Relaxed structures from a DFT study of an N dangling bond (backed by two Si and one Ga) near the interface of Si3N4 on the polar faces of GaN

They can include metastable forms and reference structures, such as a clean host or a free molecule. Learned potentials proposed many of the starting structures, and made any amorphous part.

A periodic cell (Ga75H20N146Si50, charge -1), relaxed in HSE06:
291
Lattice="11.4786 0 0 -0.4415 11.4701 0 -0.2932 -0.2245 23.9293" pbc="T T T"
H 7.251 10.295 0.022
N 10.164 1.233 0.441
N 0.031 6.63 0.538
N 9.185 4.407 0.681
N 6.996 1.965 0.815
N 3.84 2.714 0.835
N 0.765 3.567 0.83
N 6.134 4.981 0.761
N 2.168 8.857 0.836
N 10.54 9.636 0.79
N 4.305 11.088 0.773
N 1.688 0.432 0.858
N 3.058 5.777 0.883
N 8.307 7.358 0.928
N 5.267 8.078 0.9
N 7.42 10.401 1.009
Ga 8.742 2.499 1.25
Ga 9.233 10.973 1.319
Ga 6.531 0.269 1.448
Ga 0.405 1.682 1.357
Ga 5.693 3.173 1.408
Ga 10.953 4.875 1.412
Ga 4.755 6.26 1.418
Ga 1.781 7.029 1.367
Ga 10.137 7.839 1.352
Ga 0.842 10.182 1.396
Ga 3.378 0.902 1.452
Ga 2.584 4.082 1.465
Ga 7.847 5.561 1.456
Ga 3.918 9.339 1.494
Ga 7.002 8.614 1.563
N 0.356 1.74 3.336
N 8.8 2.502 3.268
N 10.969 4.83 3.333
N 10.107 7.843 3.313
N 9.221 10.935 3.299
N 6.534 0.192 3.401
N 3.477 0.945 3.403
N 5.655 3.258 3.368
N 2.571 3.998 3.407
N 7.877 5.547 3.377
N 4.818 6.314 3.387
N 1.692 7.087 3.352
N 3.911 9.361 3.412
N 0.815 10.12 3.366
N 7.005 8.609 3.466
Ga 1.684 0.449 3.989
Ga 10.093 1.234 3.995
Ga 7.014 1.993 3.959
Ga 3.903 2.731 4.031
Ga 0.803 3.507 3.999
Ga 9.213 4.265 3.982
Ga 6.105 5.026 4.024
Ga 3.025 5.803 3.984
Ga -0.051 6.597 4.019
Ga 8.353 7.331 4.022
Ga 2.123 8.858 4.027
Ga 10.531 9.643 3.982
Ga 7.457 10.424 4.012
Ga 5.231 8.08 4.062
Ga 4.345 11.154 4.06
N 7.009 1.981 5.929
N 9.216 4.269 5.93
N 3.023 5.799 5.946
N 10.528 9.64 5.938
N 1.688 0.451 5.96
N 10.094 1.217 5.955
N 3.903 2.736 5.978
N 0.81 3.504 5.95
N 6.117 5.027 5.962
N -0.065 6.576 5.961
N 8.345 7.337 5.959
N 5.228 8.089 5.993
N 2.131 8.868 5.972
N 7.455 10.407 5.961
N 4.344 11.153 6
Ga 6.561 0.203 6.605
Ga 3.447 0.959 6.628
Ga 0.38 1.726 6.629
Ga 8.765 2.487 6.591
Ga 5.675 3.238 6.598
Ga 2.577 4.017 6.605
Ga 10.98 4.782 6.596
Ga 7.887 5.545 6.573
Ga 4.785 6.292 6.606
Ga 1.712 7.077 6.601
Ga 10.105 7.869 6.612
Ga 7.006 8.617 6.586
Ga 3.895 9.364 6.619
Ga 0.809 10.144 6.627
Ga 9.217 10.905 6.619
N 8.761 2.489 8.538
N 5.668 3.229 8.544
N 10.994 4.78 8.536
N 7.884 5.555 8.503
N 4.791 6.279 8.548
N 1.716 7.077 8.537
N 6.999 8.617 8.525
N 6.549 0.186 8.561
N 3.447 0.957 8.578
N 0.389 1.72 8.594
N 2.578 4.01 8.556
N 10.111 7.891 8.554
N 3.893 9.347 8.553
N 0.815 10.137 8.592
N 9.216 10.898 8.574
Ga 9.214 4.294 9.149
Ga 8.338 7.341 9.137
Ga 5.236 8.072 9.15
Ga 10.087 1.219 9.204
Ga 6.995 1.972 9.195
Ga 3.897 2.744 9.224
Ga 6.134 5.009 9.169
Ga 3.014 5.79 9.208
Ga -0.055 6.582 9.161
Ga 2.132 8.846 9.23
Ga 7.445 10.388 9.199
Ga 4.319 11.131 9.185
Ga 1.704 0.433 9.288
Ga 0.831 3.51 9.255
Ga 10.545 9.665 9.3
N 8.346 7.363 11.044
N 10.062 1.231 11.137
N 9.209 4.328 11.057
N 6.147 4.974 11.114
N 3.009 5.79 11.146
N -0.056 6.613 11.066
N 5.247 8.034 11.081
N 4.28 11.078 11.117
N 6.992 1.951 11.153
N 3.898 2.747 11.174
N 0.836 3.512 11.229
N 2.146 8.819 11.18
N 7.428 10.383 11.163
N 1.715 0.412 11.26
N 10.55 9.725 11.321
Ga 6.477 0.15 11.721
Ga 8.776 2.561 11.709
Ga 7.886 5.605 11.747
Ga 4.799 6.236 11.713
Ga 7.003 8.571 11.714
Ga 5.669 3.208 11.78
Ga 10.973 4.847 11.758
Ga 1.669 7.034 11.829
Ga 10.098 7.868 11.764
Ga 3.929 9.265 11.757
Ga 3.485 0.951 11.864
Ga 0.354 1.708 11.853
Ga 2.595 4.043 11.934
Ga 9.128 10.991 11.879
Ga 0.925 10.087 12.012
H 3.727 1.1 13.443
H 0.217 1.522 13.394
N 8.915 2.952 13.548
N 6.111 0.017 13.555
N 10.771 5.175 13.599
N 5.003 6.085 13.607
N 6.977 8.268 13.6
N 8.05 5.755 13.659
N 1.39 7.109 13.738
N 9.996 7.818 13.653
N 4.049 8.66 13.744
N 2.948 4.263 13.806
N 9.022 -0.001 13.936
N 5.582 3.124 13.875
N 1.564 9.8 13.954
H 6.553 3.386 14.084
Si 9.214 4.588 14.068
Si 8.402 7.392 14.149
H 4.248 9.591 14.135
Si -0.241 6.72 14.239
Si 5.492 7.591 14.194
H 0.391 2.799 14.399
Si 4.547 4.632 14.366
Si 2.361 8.312 14.475
H 9.323 10.986 14.492
Si 5.622 1.341 14.592
Si 6.965 11.181 14.625
Si 8.832 1.734 14.716
N 0.569 3.346 15.238
Si 0.902 10.59 15.247
N 7.26 1.368 15.303
Si 2.155 3.914 15.272
N 1.555 0.789 15.495
N 9.172 4.306 15.746
N 10.679 10.676 15.659
N 3.378 2.751 15.85
N 4.668 0.47 15.905
N 10.088 1.842 15.908
N 5.687 7.646 15.907
N 8.461 7.846 15.861
N 6.589 10.17 15.928
N -0.395 6.768 16.013
N 4.71 4.835 16.097
Si -0.071 0.846 16.245
Si 10.605 3.479 16.157
N 2.8 8.04 16.171
Si 3.036 1.186 16.272
H 9 5.099 16.346
N 1.953 5.254 16.417
Si 7.036 8.581 16.432
Si 9.811 7.575 16.882
Si 4.371 7.931 16.898
N 1.274 10.02 16.891
Si 5.273 10.865 16.912
Si 4.538 3.344 16.984
H 6.412 2.046 17.062
Si 0.483 5.745 17.145
Si 3.446 5.393 17.206
Si -0.379 10.22 17.276
N 4.239 9.581 17.52
N 11.052 4.221 17.616
Si 2.502 9.163 17.586
N 5.692 2.355 17.721
N 2.598 1.357 17.922
H 6.804 6.06 17.852
N 10.297 8.925 17.919
N -0.139 0.335 17.986
N 9.396 6.446 18.096
N 4.064 6.701 18.103
N 6.846 0.119 18.173
N 3.51 4.005 18.213
N 7.079 8.77 18.151
H 2.027 0.625 18.314
H 8.771 2.144 18.61
N 0.601 6.748 18.587
Si 7.93 6.001 18.797
Si 2.678 2.73 18.934
Si 7.372 10.362 18.87
Si 10.06 3.898 19.042
Si 5.91 1.279 19.147
N 9.643 2.215 19.126
N 8.353 4.436 19.341
N 2.113 8.847 19.33
Si 10.37 0.694 19.399
Si 10.567 6.517 19.371
N 8.983 10.679 19.488
Si 10.114 9.302 19.617
Si 6.504 8.129 19.712
Si 4.275 6.282 19.818
Si 1.601 7.268 19.927
N 4.985 -0.063 19.955
N 1.305 3.034 19.964
N 3.811 2.296 20.128
N 10.927 4.982 20.08
N 5.427 4.909 20.185
N 2.564 5.866 20.271
N 7.499 6.867 20.252
N 9.901 7.783 20.316
N 4.898 7.93 20.269
N 6.646 9.757 20.313
N 6.396 2.484 20.364
Si 7.11 4.05 20.434
N 2.144 0.321 20.504
Si 1.124 4.662 20.604
N -0.022 9.895 20.574
Si 1.721 10.065 20.565
Si 3.777 0.733 20.798
Si 4.896 3.367 20.754
Si 4.787 9.743 20.794
Si 1.135 1.605 21.045
N 10.994 0.942 21.13
H -0.382 10.707 21.087
Si 8.695 7.381 21.463
H 0.148 8.223 21.496
N 0.697 7.367 21.551
N 3.144 9.889 21.663
Si 7.266 10.094 21.91
N 8.374 0.281 22.15
N 7.365 4.302 22.174
N 0.775 4.831 22.318
N 8.203 8.746 22.325
N 4.52 3.632 22.415
N 9.545 6.031 22.361
N 5.535 10.149 22.397
H 7.572 0.825 22.481
N 4.076 0.937 22.475
Si 9.813 1.259 22.494
N 1.677 2.303 22.535
N 10.124 3.034 22.524
H 5.492 6.117 22.569
Si -0.167 6.236 22.637
Si 8.972 4.399 22.834
Si 5.789 4.719 22.937
Si 4.056 10.826 22.95
Si 3.428 2.404 23.041
Si 0.382 3.353 23.037
H 1.928 8.634 23.746
H 10.176 9.395 23.701
H 7.965 7.292 23.848
H 5.014 7.907 23.812

A periodic cell (Ga150H41N292Si100, charge +1), relaxed in HSE06:
583
Lattice="11.0371 11.4701 0 -11.9201 11.4701 0 -0.2932 -0.2245 23.9293" pbc="T T T"
H -4.229 10.299 0.026
H 7.284 10.271 0.022
N -1.762 12.702 0.448
N 9.721 12.702 0.443
N 0.03 6.632 0.535
N -0.416 18.101 0.544
N -2.297 4.406 0.677
N -2.739 15.878 0.688
N 0.763 3.568 0.832
N 2.168 8.858 0.836
N -0.94 9.637 0.791
N -7.175 11.089 0.779
N 4.302 11.091 0.767
N -4.926 13.436 0.82
N 6.554 13.434 0.811
N -8.081 14.184 0.84
N 3.397 14.187 0.832
N 0.318 15.038 0.835
N 5.689 16.45 0.755
N -5.79 16.451 0.767
N 1.725 20.327 0.843
N -1.38 21.105 0.797
N 3.058 5.777 0.885
N -3.172 7.358 0.928
N -6.213 8.078 0.902
N 5.269 8.079 0.905
N -10.233 11.902 0.863
N 1.244 11.904 0.858
N 2.612 17.247 0.883
N -3.614 18.827 0.936
N -4.06 10.402 1.014
N 7.424 10.397 1.012
Ga -2.247 10.971 1.324
Ga 9.236 10.972 1.326
Ga -3.183 13.97 1.259
Ga 8.299 13.969 1.251
Ga 0.405 1.682 1.36
Ga -0.528 4.876 1.411
Ga 4.753 6.263 1.424
Ga 1.781 7.03 1.366
Ga -1.343 7.84 1.351
Ga 0.842 10.182 1.394
Ga 6.092 11.736 1.439
Ga -0.038 13.151 1.363
Ga -6.229 14.643 1.415
Ga 5.252 14.641 1.405
Ga -0.971 16.345 1.42
Ga 4.311 17.731 1.416
Ga 1.339 18.5 1.371
Ga -1.786 19.312 1.362
Ga 0.401 21.653 1.402
Ga 2.583 4.084 1.468
Ga -3.633 5.562 1.453
Ga -7.561 9.338 1.498
Ga 3.919 9.34 1.491
Ga -5.39 11.74 1.453
Ga -8.544 12.372 1.459
Ga 2.935 12.373 1.451
Ga 2.14 15.554 1.467
Ga -4.076 17.032 1.466
Ga -4.478 8.613 1.564
Ga 7.002 8.613 1.573
N 0.358 1.741 3.34
N -0.509 4.831 3.334
N -1.369 7.844 3.313
N -2.256 10.937 3.303
N 9.225 10.935 3.306
N -0.085 13.211 3.34
N -3.12 13.974 3.276
N 8.361 13.972 3.269
N -0.951 16.301 3.342
N -1.812 19.314 3.323
N 2.572 3.999 3.411
N -3.6 5.547 3.374
N 4.82 6.314 3.393
N 1.694 7.088 3.353
N -7.567 9.362 3.418
N 3.914 9.362 3.412
N 0.818 10.12 3.366
N -5.384 11.663 3.407
N 6.097 11.66 3.396
N -8.441 12.416 3.409
N 3.039 12.416 3.402
N -6.263 14.73 3.376
N 5.216 14.728 3.366
N 2.13 15.469 3.41
N -4.041 17.017 3.387
N 4.377 17.784 3.386
N 1.251 18.558 3.358
N 0.375 21.59 3.374
N -4.473 8.61 3.468
N 7.009 8.608 3.475
Ga 0.805 3.508 3.998
Ga -2.264 4.265 3.978
Ga 3.027 5.804 3.981
Ga -0.049 6.598 4.015
Ga -3.124 7.331 4.015
Ga 2.126 8.859 4.021
Ga -0.945 9.644 3.978
Ga -4.02 10.425 4.01
Ga 7.461 10.425 4.012
Ga -10.235 11.92 3.989
Ga 1.245 11.919 3.982
Ga -1.826 12.705 3.996
Ga 9.654 12.705 3.994
Ga -4.904 13.464 3.962
Ga 6.576 13.461 3.95
Ga -8.017 14.202 4.032
Ga 3.464 14.201 4.025
Ga 0.364 14.977 3.999
Ga -2.706 15.735 3.988
Ga -5.813 16.497 4.029
Ga 5.665 16.497 4.016
Ga 2.585 17.275 3.981
Ga -0.491 18.068 4.023
Ga -3.564 18.8 4.03
Ga 1.683 20.329 4.029
Ga -1.386 21.113 3.988
Ga -6.246 8.081 4.059
Ga 5.233 8.081 4.062
Ga -7.132 11.155 4.061
Ga 4.35 11.154 4.053
N -2.257 4.269 5.931
N 3.029 5.8 5.949
N -0.945 9.642 5.939
N -4.905 13.452 5.937
N 6.574 13.45 5.926
N -2.698 15.738 5.942
N -1.379 1.216 5.96
N 0.815 3.505 5.955
N -5.356 5.028 5.959
N -0.059 6.577 5.963
N -3.129 7.338 5.957
N -6.246 8.092 5.993
N 5.235 8.089 5.997
N -9.344 8.867 5.979
N 2.138 8.869 5.971
N -4.018 10.409 5.963
N 7.462 10.407 5.965
N -7.131 11.154 6.005
N 4.351 11.153 5.998
N -10.227 11.921 5.965
N 1.253 11.922 5.958
N -1.823 12.689 5.962
N -8.012 14.207 5.983
N 3.469 14.207 5.976
N 0.373 14.975 5.957
N -5.795 16.497 5.973
N 2.585 17.273 5.95
N -0.502 18.045 5.97
N -3.566 18.805 5.975
N -1.386 21.106 5.95
Ga 0.386 1.727 6.623
Ga -2.708 2.487 6.582
Ga 2.582 4.019 6.6
Ga -0.493 4.783 6.589
Ga -3.586 5.547 6.56
Ga -6.686 6.295 6.593
Ga 4.79 6.293 6.601
Ga 1.719 7.079 6.592
Ga -1.369 7.871 6.599
Ga -4.468 8.619 6.575
Ga 7.012 8.618 6.581
Ga -7.579 9.365 6.615
Ga 3.902 9.364 6.611
Ga -10.664 10.145 6.627
Ga 0.816 10.145 6.616
Ga -2.257 10.905 6.61
Ga 9.223 10.904 6.616
Ga -5.355 11.673 6.6
Ga 6.126 11.673 6.596
Ga -8.469 12.43 6.624
Ga 3.012 12.428 6.614
Ga -0.055 13.194 6.618
Ga -3.15 13.958 6.594
Ga -6.241 14.707 6.594
Ga 5.242 14.708 6.583
Ga 2.144 15.489 6.592
Ga -0.934 16.253 6.594
Ga -4.026 17.014 6.578
Ga 1.273 18.549 6.601
Ga -1.805 19.337 6.619
N -2.709 2.489 8.537
N -0.478 4.784 8.543
N -3.588 5.559 8.499
N -6.677 6.284 8.541
N 1.726 7.081 8.536
N -4.473 8.621 8.521
N 7.01 8.616 8.528
N -6.246 14.698 8.547
N 5.24 14.701 8.537
N -0.916 16.249 8.549
N -4.022 17.02 8.523
N 1.274 18.548 8.55
N 0.397 1.721 8.598
N 2.586 4.013 8.56
N 4.799 6.28 8.551
N -1.361 7.896 8.55
N -7.583 9.348 8.557
N 3.903 9.347 8.553
N -10.657 10.139 8.603
N 0.826 10.14 8.59
N -2.256 10.902 8.575
N 9.226 10.896 8.581
N -5.365 11.657 8.564
N 6.117 11.657 8.561
N -8.468 12.429 8.581
N 3.013 12.426 8.572
N -0.043 13.188 8.595
N -3.15 13.962 8.555
N 2.149 15.483 8.553
N -1.79 19.353 8.579
Ga -2.263 4.294 9.126
Ga -5.339 5.011 9.148
Ga -0.045 6.593 9.137
Ga -3.136 7.348 9.118
Ga -6.235 8.077 9.137
Ga 5.245 8.072 9.142
Ga -2.69 15.76 9.149
Ga -3.573 18.816 9.128
Ga -1.382 1.22 9.193
Ga 0.841 3.508 9.239
Ga 3.022 5.793 9.2
Ga -9.34 8.849 9.227
Ga 2.143 8.851 9.218
Ga -4.029 10.39 9.186
Ga 7.452 10.388 9.19
Ga -7.154 11.134 9.177
Ga 4.329 11.132 9.169
Ga -1.822 12.687 9.195
Ga -4.921 13.441 9.188
Ga 6.564 13.442 9.182
Ga -8.017 14.213 9.216
Ga 3.472 14.21 9.195
Ga 0.405 14.974 9.221
Ga -5.784 16.476 9.157
Ga 2.587 17.268 9.184
Ga -0.483 18.04 9.176
Ga -0.923 9.668 9.276
Ga -10.207 11.905 9.283
Ga 1.275 11.903 9.275
Ga -1.365 21.135 9.296
N -3.126 7.37 11.035
N -3.554 18.833 11.046
N -1.405 1.231 11.136
N -2.268 4.333 11.051
N -5.323 4.978 11.103
N 3.019 5.797 11.149
N -0.049 6.627 11.059
N -6.222 8.043 11.076
N 5.262 8.034 11.082
N -7.192 11.082 11.115
N 4.29 11.081 11.107
N -1.837 12.7 11.145
N -2.672 15.792 11.094
N -5.76 16.439 11.111
N 2.586 17.273 11.127
N -0.483 18.036 11.124
N 0.839 3.521 11.238
N -9.33 8.814 11.191
N 2.156 8.826 11.178
N -4.041 10.387 11.16
N 7.439 10.381 11.164
N -4.917 13.421 11.16
N 6.565 13.424 11.154
N -8.015 14.219 11.174
N 3.476 14.213 11.153
N 0.421 14.974 11.218
N -0.913 9.73 11.312
N -10.196 11.884 11.266
N 1.285 11.887 11.265
N -1.36 21.182 11.344
Ga -2.691 2.557 11.696
Ga -0.507 4.86 11.652
Ga -3.593 5.616 11.712
Ga -6.662 6.248 11.695
Ga 4.813 6.238 11.707
Ga -1.379 7.885 11.73
Ga -4.471 8.578 11.703
Ga 7.014 8.571 11.706
Ga -7.541 9.272 11.746
Ga 3.942 9.27 11.742
Ga -5.438 11.616 11.719
Ga 6.045 11.619 11.707
Ga -3.139 14.011 11.693
Ga -0.903 16.264 11.728
Ga -4.027 17.075 11.694
Ga -1.804 19.328 11.748
Ga 0.363 1.705 11.848
Ga 1.685 7.046 11.816
Ga -2.338 10.98 11.848
Ga 3.063 12.422 11.848
Ga -0.065 13.17 11.838
Ga -6.246 14.676 11.777
Ga 5.241 14.682 11.757
Ga 1.259 18.502 11.836
Ga 2.613 4.046 11.922
Ga 9.136 10.992 11.863
Ga -8.424 12.424 11.861
Ga 2.193 15.515 11.854
Ga -10.542 10.094 12.014
Ga 0.937 10.093 12.001
H 0.218 1.514 13.391
H -8.166 12.574 13.447
H 3.313 12.596 13.433
H -0.199 13.14 13.401
N -2.526 2.952 13.546
N 5.664 11.481 13.54
N -0.674 5.199 13.587
N -3.389 5.772 13.629
N -6.457 6.096 13.595
N 5.039 6.079 13.604
N -1.483 7.816 13.629
N 7.007 8.239 13.597
N -4.493 8.276 13.597
N -5.807 11.473 13.554
N -2.975 14.391 13.553
N -3.789 17.214 13.6
N -1.873 19.125 13.637
N 1.397 7.148 13.737
N -7.414 8.673 13.747
N 4.06 8.672 13.74
N 2.49 15.794 13.729
N 2.953 4.277 13.801
N 0.995 18.565 13.77
N -2.887 11.453 13.949
N 8.583 11.473 13.941
N -6.34 14.585 13.88
N 5.108 14.604 13.873
N -0.962 16.435 13.863
H -0.01 4.537 14.011
N -9.918 9.793 13.968
N 1.556 9.838 13.963
Si -2.316 4.572 14.076
H -7.204 9.609 14.124
H 4.278 9.605 14.119
H -5.372 14.838 14.103
H 6.073 14.866 14.106
Si -2.809 15.988 14.108
Si -3.076 7.412 14.15
Si -5.979 7.602 14.195
Si 5.499 7.594 14.192
H -0.323 14.52 14.155
Si -3.499 18.845 14.159
Si -0.219 6.838 14.263
Si 4.096 16.122 14.337
Si -0.593 18.235 14.339
Si -7.365 16.105 14.363
H 0.459 2.653 14.462
Si 2.374 8.355 14.48
H -2.151 10.952 14.496
H 9.319 10.982 14.496
Si 1.955 19.804 14.49
Si -4.518 11.159 14.625
Si 6.957 11.196 14.615
Si -6.309 12.795 14.589
Si 5.16 12.811 14.558
Si -3.077 13.151 14.701
Si 8.398 13.194 14.713
N -0.257 15.389 14.719
N 0.56 3.394 15.158
Si 0.87 10.635 15.241
Si 1.656 15.518 15.152
Si 2.179 3.911 15.272
Si -10.58 10.584 15.261
N -4.644 12.825 15.292
N 6.809 12.857 15.271
N -10.393 12.261 15.51
N 1.022 12.333 15.475
N -2.268 4.321 15.741
N -0.828 10.677 15.686
N -1.246 22.109 15.681
N -8.552 14.21 15.847
N 2.746 14.28 15.809
N -2.912 15.791 15.786
N -1.373 1.834 15.906
N -5.785 7.636 15.908
N 5.682 7.654 15.903
N -3.009 7.855 15.857
N -4.894 10.164 15.933
N 6.567 10.187 15.911
N -7.258 11.933 15.905
N 4.178 11.992 15.871
N -1.76 13.383 15.855
N -3.458 19.325 15.855
N -0.39 6.787 16.011
N -7.215 16.298 16.092
N 4.197 16.305 16.067
N -0.846 18.261 16.056
Si -0.859 3.458 16.171
N -8.674 8.027 16.178
N 2.785 8.061 16.171
Si 2.526 12.694 16.239
Si -1.468 15.026 16.175
Si -0.096 0.8 16.279
Si -0.556 12.298 16.302
Si -8.896 12.648 16.279
H -2.43 5.106 16.355
N 1.951 5.258 16.4
Si -4.442 8.578 16.443
Si 7.023 8.601 16.426
H -3.126 16.602 16.351
N 1.444 16.75 16.363
Si -1.67 7.583 16.897
Si -7.1 7.928 16.902
Si 4.362 7.943 16.896
N -10.194 10.011 16.9
N 1.285 10.083 16.881
Si -6.207 10.864 16.923
Si 5.249 10.896 16.895
Si -2.134 19.064 16.919
H 5.902 13.577 17.044
Si -7.389 14.808 16.984
Si 3.984 14.82 16.953
H -5.506 13.519 17.075
Si 3.445 5.394 17.204
Si 0.493 5.752 17.151
Si 2.952 16.888 17.184
Si 0.023 17.24 17.181
Si -0.371 10.215 17.3
Si -0.806 21.668 17.305
N -7.237 9.574 17.522
N 4.229 9.604 17.497
N -0.408 4.216 17.609
Si -8.968 9.156 17.609
Si 2.496 9.191 17.58
N -0.854 15.674 17.584
N -6.238 13.821 17.72
N 5.152 13.843 17.687
H -4.669 6.057 17.84
H -5.105 17.522 17.84
N -1.169 8.92 17.933
N -9.332 12.827 17.923
N 2.133 12.846 17.898
N -1.628 20.389 17.946
N -0.142 0.315 18.002
N -0.608 11.804 18.004
N -2.078 6.435 18.089
N 4.06 6.707 18.093
N 7.076 8.788 18.139
N -2.522 17.899 18.102
N 3.593 18.169 18.097
N 3.499 4.005 18.204
N -4.399 8.764 18.155
N -5.087 11.588 18.178
N 6.376 11.618 18.151
N 2.975 15.497 18.18
H -9.877 12.087 18.337
H 1.707 12.057 18.356
N 0.6 6.75 18.582
N 0.158 18.217 18.605
H 8.286 13.62 18.701
Si -3.55 5.996 18.795
Si -3.998 17.468 18.81
Si -4.122 10.359 18.879
Si 7.348 10.387 18.862
H -3.268 13.635 18.897
Si -9.242 14.198 18.939
Si 2.199 14.206 18.933
Si -1.418 3.896 19.044
N -1.826 2.215 19.111
Si 5.415 12.764 19.127
N -2.28 13.683 19.113
Si -1.873 15.357 19.064
Si -6.038 12.748 19.156
N -3.126 4.429 19.331
N -9.374 8.844 19.341
N 2.098 8.86 19.312
Si -1.115 0.693 19.416
Si -0.911 6.515 19.375
Si -1.569 12.155 19.429
N -3.568 15.903 19.351
Si -1.361 17.994 19.394
N -2.51 10.673 19.494
N 8.963 10.689 19.487
Si -1.376 9.298 19.634
Si -1.828 20.781 19.644
Si -4.98 8.12 19.721
Si 6.495 8.144 19.707
Si 4.273 6.286 19.817
Si 3.825 17.745 19.819
Si 1.6 7.273 19.925
N 4.513 11.409 19.932
N 1.313 3.034 19.971
N -6.947 11.394 19.955
N 0.836 14.501 19.968
Si 1.159 18.739 19.956
N -0.547 4.979 20.072
N -8.084 13.75 20.104
N 3.365 13.768 20.093
N -0.991 16.447 20.064
N -3.984 6.855 20.249
N -6.496 16.377 20.176
N 4.972 16.376 20.158
N -4.434 18.345 20.245
N 2.564 5.871 20.262
N -1.589 7.776 20.313
N -6.591 7.921 20.262
N 4.889 7.939 20.255
N -4.845 9.749 20.318
N 6.628 9.774 20.301
N 5.941 13.957 20.331
N 2.115 17.331 20.28
N -2.037 19.255 20.325
Si -4.375 4.047 20.425
N -5.518 13.953 20.363
Si -4.82 15.524 20.447
N -9.783 11.792 20.503
N 1.685 11.799 20.486
Si 1.128 4.662 20.61
N -0.033 9.895 20.578
Si -9.767 10.067 20.578
Si 1.71 10.07 20.563
Si 0.679 16.13 20.62
N -0.477 21.367 20.586
Si 4.443 14.84 20.741
Si -6.702 9.737 20.802
Si 4.77 9.752 20.788
Si -8.149 12.195 20.803
Si 3.318 12.208 20.79
Si -7.026 14.834 20.758
N -0.489 0.939 21.133
Si 1.131 1.604 21.053
H -0.393 10.699 21.104
N -0.94 12.4 21.144
Si 0.676 13.071 21.055
H -0.829 22.184 21.1
Si -2.79 7.37 21.468
N 0.691 7.364 21.538
H 0.144 8.222 21.491
Si -3.243 18.853 21.475
H -0.302 19.694 21.501
N 0.241 18.833 21.552
N -8.345 9.887 21.669
N 3.129 9.895 21.654
Si -4.222 10.088 21.917
Si 7.248 10.108 21.904
N -4.119 4.294 22.162
N -3.557 11.747 22.154
N 7.923 11.759 22.15
N -4.564 15.778 22.18
N 0.774 4.831 22.318
N -3.283 8.739 22.32
N 8.18 8.755 22.315
N 0.317 16.301 22.323
N -1.936 6.024 22.356
N -5.954 10.142 22.4
N 5.519 10.159 22.384
N -7.408 15.1 22.413
N 4.07 15.101 22.401
N -2.385 17.501 22.36
Si -1.672 1.258 22.505
N 1.675 2.301 22.538
N -1.356 3.032 22.522
H -4.36 12.287 22.493
H 7.125 12.301 22.498
N -7.848 12.406 22.476
N 3.621 12.412 22.462
Si -2.121 12.724 22.516
N 1.227 13.776 22.533
N -1.807 14.501 22.526
H -5.99 6.111 22.554
H 5.476 6.115 22.568
Si -0.169 6.234 22.639
Si -0.62 17.707 22.653
Si -2.512 4.393 22.831
Si -2.958 15.867 22.844
Si 4.043 10.832 22.947
Si -6.143 16.19 22.947
Si 5.343 16.185 22.934
Si 0.379 3.354 23.041
Si -7.429 10.825 22.959
Si -8.495 13.872 23.049
Si 2.98 13.878 23.041
Si -0.072 14.822 23.044
H 1.928 8.634 23.746
H -1.303 9.398 23.702
H -1.738 20.867 23.708
H -3.516 7.294 23.849
H -6.466 7.91 23.814
H 5.02 7.904 23.817
H 1.487 20.107 23.752
H -3.959 18.755 23.857
